Relaxed structures: Fm-3m Pt(100) on I4/mcm CoSn2(110)

10 cells of Pt(100) on 3 of CoSn2(110), with [01-1] along [001]; the film is strained by −2.7% and −4.1% in the plane and +4.8% along its normal. The learned potential PET-MAD placed the film on the substrate, for up to three pairs of terminations. DFT then relaxed up to 6 Å on each side of the interface, with the rest of the substrate held and the rest of the film rigid, and the same atoms of each slab alone.

The interface (Co18Pt60Sn36), relaxed in r2SCAN+rVV10:
114
Lattice="2.8163 4.6258 0 -12.8048 4.6258 0 0 0 38.4" pbc="T T F"
Sn -3.832 2.332 6.712
Sn 1.375 2.332 6.712
Sn -6.223 6.957 6.712
Sn -6.192 3.772 7.594
Sn -0.985 3.772 7.594
Sn -8.583 8.398 7.594
Co -8.3 3.458 8.985
Co -3.093 3.458 8.985
Co -12.087 5.785 8.988
Co -6.88 5.785 8.988
Co -1.673 5.785 8.988
Co -10.691 8.084 8.985
Sn -1.87 1.143 9.287
Sn -9.467 5.768 9.287
Sn -4.26 5.768 9.287
Sn -4.459 2.715 11.022
Sn 0.748 2.715 11.022
Sn -6.943 4.226 11.049
Sn -1.736 4.226 11.049
Sn -6.85 7.341 11.022
Sn -9.334 8.852 11.049
Sn -1.899 1.156 12.485
Sn -9.497 5.782 12.485
Sn -4.29 5.782 12.485
Co 0.704 1.156 13.226
Co -8.302 3.469 13.226
Co -3.095 3.469 13.226
Co 2.112 3.469 13.226
Co -6.894 5.782 13.226
Co -1.687 5.782 13.226
Sn -5.698 3.469 13.967
Sn -0.491 3.469 13.967
Sn -8.089 8.095 13.967
Sn -0.694 0.42 15.4
Sn -3.197 1.947 15.423
Sn -8.199 4.99 15.423
Sn -10.701 6.515 15.395
Sn -3.067 5.038 15.518
Sn -5.511 6.527 15.519
Sn -0.539 3.499 17.038
Sn -8.046 8.065 17.036
Co -12.098 5.783 17.379
Co -10.694 8.09 17.379
Co -3.092 3.394 17.537
Co -8.311 3.544 17.538
Co -6.963 5.751 17.538
Co -1.619 5.816 17.54
Sn -5.703 3.471 17.792
Sn -2.684 1.636 19.398
Sn 1.151 2.468 19.45
Sn -8.726 5.307 19.391
Sn -9.742 9.099 19.446
Sn -2.947 4.961 19.497
Sn -5.65 6.606 19.498
Pt -6.398 2.344 21.264
Pt -5.021 4.602 21.269
Pt -0.511 1.857 21.357
Pt 0.923 4.207 21.372
Pt -10.918 5.081 21.372
Pt -9.531 7.355 21.365
Pt -2.745 3.256 21.546
Pt -8.677 3.691 21.541
Pt -1.338 5.566 21.541
Pt -7.267 6.004 21.54
Pt 1.384 2.318 23.481
Pt -4.596 2.794 23.528
Pt -6.828 4.151 23.526
Pt 2.809 4.622 23.483
Pt -3.181 5.104 23.548
Pt -5.427 6.468 23.546
Pt -2.279 1.382 23.554
Pt -0.873 3.695 23.559
Pt -9.145 5.561 23.555
Pt -7.737 7.872 23.558
Pt -0.443 1.847 25.59
Pt -6.416 2.317 25.594
Pt -2.729 3.237 25.61
Pt -8.697 3.706 25.609
Pt 0.966 4.16 25.589
Pt -5.01 4.627 25.594
Pt -10.985 5.095 25.589
Pt -1.319 5.553 25.61
Pt -7.29 6.017 25.61
Pt -9.576 7.407 25.59
Pt -2.295 1.389 27.654
Pt 1.393 2.315 27.654
Pt -4.574 2.777 27.654
Pt -0.886 3.702 27.654
Pt -6.853 4.165 27.654
Pt 2.801 4.627 27.654
Pt -3.166 5.09 27.654
Pt -9.133 5.553 27.654
Pt -5.445 6.478 27.654
Pt -7.724 7.866 27.654
Pt -0.452 1.851 29.71
Pt -2.732 3.239 29.71
Pt -8.699 3.701 29.71
Pt 0.956 4.164 29.71
Pt -5.011 4.626 29.71
Pt -10.978 5.089 29.71
Pt -1.324 5.551 29.71
Pt -7.29 6.014 29.71
Pt -3.603 6.939 29.71
Pt -9.57 7.402 29.71
Pt -2.297 1.388 31.72
Pt 1.39 2.313 31.72
Pt -4.576 2.776 31.72
Pt -0.889 3.701 31.72
Pt -6.856 4.164 31.72
Pt 2.799 4.626 31.72
Pt -3.168 5.089 31.72
Pt -9.135 5.551 31.72
Pt -5.448 6.477 31.72
Pt -7.727 7.864 31.72

The strained slab of Fm-3m Pt(100) alone (Pt60), relaxed in r2SCAN+rVV10:
60
Lattice="2.8163 4.6258 0 -12.8048 4.6258 0 0 0 24" pbc="T T F"
Pt -0.456 1.858 6.906
Pt -2.736 3.244 6.906
Pt -8.702 3.707 6.906
Pt 0.953 4.171 6.906
Pt -5.015 4.632 6.906
Pt -10.983 5.092 6.906
Pt -1.328 5.557 6.906
Pt -7.294 6.02 6.906
Pt -3.607 6.944 6.906
Pt -9.575 7.405 6.906
Pt -2.3 1.394 8.917
Pt 1.388 2.318 8.917
Pt -4.579 2.781 8.918
Pt -0.892 3.707 8.917
Pt -6.859 4.169 8.918
Pt 2.796 4.631 8.918
Pt -3.171 5.094 8.918
Pt -9.138 5.556 8.917
Pt -5.45 6.482 8.918
Pt -7.73 7.869 8.917
Pt -0.456 1.856 10.963
Pt -2.735 3.243 10.963
Pt -8.702 3.706 10.963
Pt 0.952 4.169 10.963
Pt -5.015 4.631 10.963
Pt -10.982 5.093 10.963
Pt -1.327 5.556 10.963
Pt -7.294 6.019 10.963
Pt -3.607 6.944 10.963
Pt -9.574 7.406 10.963
Pt -2.3 1.392 13.021
Pt 1.388 2.318 13.021
Pt -4.579 2.78 13.021
Pt -0.892 3.705 13.021
Pt -6.858 4.168 13.021
Pt 2.796 4.63 13.021
Pt -3.171 5.093 13.021
Pt -9.138 5.556 13.021
Pt -5.45 6.481 13.021
Pt -7.73 7.869 13.021
Pt -0.458 1.854 15.077
Pt -2.737 3.242 15.077
Pt -8.704 3.704 15.077
Pt 0.951 4.167 15.077
Pt -5.016 4.629 15.077
Pt -10.983 5.092 15.077
Pt -1.329 5.554 15.077
Pt -7.295 6.017 15.077
Pt -3.608 6.942 15.077
Pt -9.575 7.405 15.077
Pt -2.302 1.391 17.087
Pt 1.385 2.316 17.087
Pt -4.582 2.779 17.087
Pt -0.894 3.704 17.087
Pt -6.861 4.167 17.087
Pt 2.794 4.629 17.087
Pt -3.173 5.092 17.087
Pt -9.14 5.554 17.087
Pt -5.453 6.479 17.087
Pt -7.732 7.867 17.087

The interface (Co18Pt60Sn36), relaxed in r2SCAN+rVV10:
114
Lattice="2.8163 4.6258 0 -12.8048 4.6258 0 0 0 38.4" pbc="T T F"
Sn -1.906 1.159 7.164
Sn -9.504 5.785 7.164
Sn -4.297 5.785 7.164
Co 0.698 1.153 8.108
Co -8.302 3.47 8.108
Co -3.095 3.47 8.108
Co 2.113 3.47 8.108
Co -6.899 5.779 8.108
Co -1.692 5.779 8.108
Sn -5.698 3.47 8.425
Sn -0.491 3.47 8.425
Sn -8.089 8.096 8.425
Sn -0.639 0.388 10.168
Sn -3.165 1.925 10.166
Sn -8.237 5.014 10.168
Sn -3.03 5.014 10.168
Sn -10.763 6.551 10.166
Sn -5.556 6.551 10.166
Sn -5.699 3.47 11.535
Sn -0.492 3.47 11.535
Sn -8.089 8.095 11.535
Co 0.704 1.156 12.345
Co -8.302 3.469 12.345
Co -3.095 3.469 12.345
Co 2.112 3.469 12.345
Co -6.894 5.782 12.345
Co -1.687 5.782 12.345
Sn -1.899 1.156 13.085
Sn -9.497 5.782 13.085
Sn -4.29 5.782 13.085
Sn 0.811 2.685 14.495
Sn -1.789 4.268 14.497
Sn -4.477 2.725 14.568
Sn -6.977 4.254 14.624
Sn -6.805 7.319 14.622
Sn -9.311 8.841 14.567
Sn -1.898 1.159 15.932
Sn -9.5 5.781 16.088
Sn -4.292 5.779 16.091
Co 0.712 1.173 16.731
Co -3.088 3.484 16.732
Co -1.701 5.805 16.779
Co -10.665 8.092 16.777
Co -8.243 3.437 16.928
Co -6.952 5.822 16.932
Sn -0.491 3.474 17.167
Sn -5.666 3.481 17.744
Sn -8.094 8.13 17.735
Sn -0.681 0.429 18.813
Sn -3.102 1.902 18.811
Sn -2.701 4.849 19
Sn -8.358 5.033 19.04
Sn -5.484 6.457 19.041
Sn -11.063 6.77 18.999
Pt -4.851 4.071 20.343
Pt -10.774 4.497 20.329
Pt 1.293 3.841 21.027
Pt -0.989 5.238 21.029
Pt -3.416 6.509 20.956
Pt -9.269 6.897 20.961
Pt -0.077 1.549 21.074
Pt -2.394 2.967 21.068
Pt -8.486 3.353 21.147
Pt -6.926 5.575 21.145
Pt -4.28 2.464 23.04
Pt -9.651 8.895 23.045
Pt -1.969 1.057 23.116
Pt -0.555 3.381 23.116
Pt -6.542 3.753 23.115
Pt -2.877 4.759 23.103
Pt -8.86 5.156 23.143
Pt -5.152 6.068 23.139
Pt -11.071 6.571 23.103
Pt -7.462 7.484 23.115
Pt -0.132 1.503 25.151
Pt -2.417 2.893 25.152
Pt -8.402 3.326 25.185
Pt 1.276 3.819 25.166
Pt -4.702 4.248 25.155
Pt -10.684 4.718 25.157
Pt -1.005 5.207 25.164
Pt -6.987 5.635 25.184
Pt -3.29 6.571 25.155
Pt -9.269 7.039 25.155
Pt -1.989 1.025 27.22
Pt -4.268 2.413 27.22
Pt -0.58 3.338 27.22
Pt -6.547 3.8 27.22
Pt -2.86 4.725 27.22
Pt -8.827 5.188 27.22
Pt -5.139 6.113 27.22
Pt -11.106 6.576 27.22
Pt -7.418 7.501 27.22
Pt -9.698 8.889 27.22
Pt -0.146 1.486 29.276
Pt -2.426 2.874 29.276
Pt -8.393 3.337 29.276
Pt 1.262 3.799 29.276
Pt -4.705 4.262 29.276
Pt -10.672 4.724 29.276
Pt -1.018 5.187 29.276
Pt -6.984 5.649 29.276
Pt -3.297 6.575 29.276
Pt -9.264 7.037 29.276
Pt -1.991 1.024 31.285
Pt -4.271 2.411 31.285
Pt -0.583 3.336 31.285
Pt -6.55 3.799 31.285
Pt -2.862 4.724 31.285
Pt -8.829 5.187 31.285
Pt -5.142 6.112 31.285
Pt -11.109 6.574 31.285
Pt -7.421 7.5 31.285
Pt -9.7 8.887 31.285

The interface (Co18Pt60Sn36), relaxed in r2SCAN+rVV10:
114
Lattice="2.8163 4.6258 0 -12.8048 4.6258 0 0 0 38.4" pbc="T T F"
Sn -0.583 0.359 7.27
Sn -3.213 1.96 7.272
Sn -8.181 4.985 7.27
Sn -2.974 4.985 7.27
Sn -10.811 6.585 7.272
Sn -5.603 6.585 7.272
Sn -5.698 3.47 8.687
Sn -0.49 3.47 8.687
Sn -8.088 8.096 8.687
Co 0.706 1.159 9.579
Co -8.301 3.472 9.582
Co -3.094 3.471 9.582
Co 2.113 3.471 9.582
Co -6.891 5.785 9.579
Co -1.685 5.785 9.579
Sn -1.9 1.158 10.207
Sn -9.497 5.783 10.207
Sn -4.29 5.783 10.207
Sn -4.448 2.707 11.723
Sn 0.759 2.707 11.723
Sn -6.954 4.233 11.723
Sn -1.747 4.233 11.723
Sn -6.839 7.333 11.723
Sn -9.345 8.859 11.723
Sn -1.899 1.156 13.194
Sn -9.497 5.782 13.194
Sn -4.29 5.782 13.194
Co 0.704 1.156 13.934
Co -8.302 3.469 13.934
Co -3.095 3.469 13.934
Co 2.112 3.469 13.934
Co -6.894 5.782 13.934
Co -1.687 5.782 13.934
Sn -8.09 8.095 14.734
Sn -5.676 3.456 14.751
Sn -0.515 3.483 14.751
Sn -0.62 0.376 16.115
Sn -8.237 5.01 16.093
Sn -10.762 6.55 16.095
Sn -5.572 6.561 16.114
Sn -3.177 1.933 16.26
Sn -3.016 5.004 16.26
Sn -5.67 3.446 17.923
Sn -0.525 3.486 17.919
Sn -8.091 8.095 17.901
Co -8.301 3.511 18.193
Co -12.065 5.803 18.196
Co -6.936 5.757 18.187
Co -10.697 8.049 18.191
Co -3.097 3.468 18.484
Co -1.688 5.779 18.482
Sn -9.496 5.78 18.994
Sn -1.68 1.018 19.071
Sn -4.523 5.917 19.071
Pt 0.36 1.376 20.826
Pt -7.966 3.27 20.822
Pt 1.745 3.635 20.802
Pt -6.591 5.537 20.802
Pt -1.982 2.814 20.911
Pt -4.258 4.093 20.896
Pt -0.61 5.042 20.894
Pt -2.791 6.479 20.91
Pt -10.245 4.571 21.149
Pt -8.789 6.959 21.172
Pt -1.545 0.911 22.961
Pt -3.819 2.298 23.01
Pt -0.132 3.225 22.966
Pt -6.094 3.685 22.965
Pt -2.408 4.61 23.01
Pt -4.684 5.994 22.96
Pt -8.345 5.051 23.077
Pt -10.689 6.48 23.078
Pt -6.931 7.363 23.085
Pt -9.284 8.798 23.085
Pt 0.285 1.385 25.077
Pt -1.978 2.764 25.065
Pt -7.921 3.211 25.077
Pt 1.693 3.696 25.078
Pt -4.252 4.145 25.065
Pt -10.221 4.609 25.112
Pt -0.569 5.075 25.063
Pt -6.514 5.523 25.077
Pt -2.842 6.459 25.063
Pt -8.813 6.924 25.109
Pt -1.54 0.909 27.136
Pt -3.819 2.297 27.136
Pt -0.132 3.222 27.136
Pt -6.099 3.685 27.136
Pt -2.411 4.61 27.136
Pt -8.378 5.073 27.136
Pt -4.691 5.998 27.136
Pt -10.657 6.46 27.136
Pt -6.97 7.385 27.136
Pt -9.249 8.773 27.136
Pt 0.302 1.371 29.191
Pt -1.977 2.759 29.191
Pt -7.944 3.221 29.191
Pt 1.71 3.684 29.191
Pt -4.256 4.146 29.191
Pt -10.223 4.609 29.191
Pt -0.569 5.071 29.191
Pt -6.536 5.534 29.191
Pt -2.848 6.459 29.191
Pt -8.815 6.922 29.191
Pt -1.543 0.908 31.201
Pt -3.822 2.296 31.201
Pt -0.134 3.221 31.201
Pt -6.101 3.684 31.201
Pt -2.414 4.609 31.201
Pt -8.381 5.071 31.201
Pt -4.693 5.997 31.201
Pt -10.66 6.459 31.201
Pt -6.972 7.384 31.201
Pt -9.252 8.772 31.201
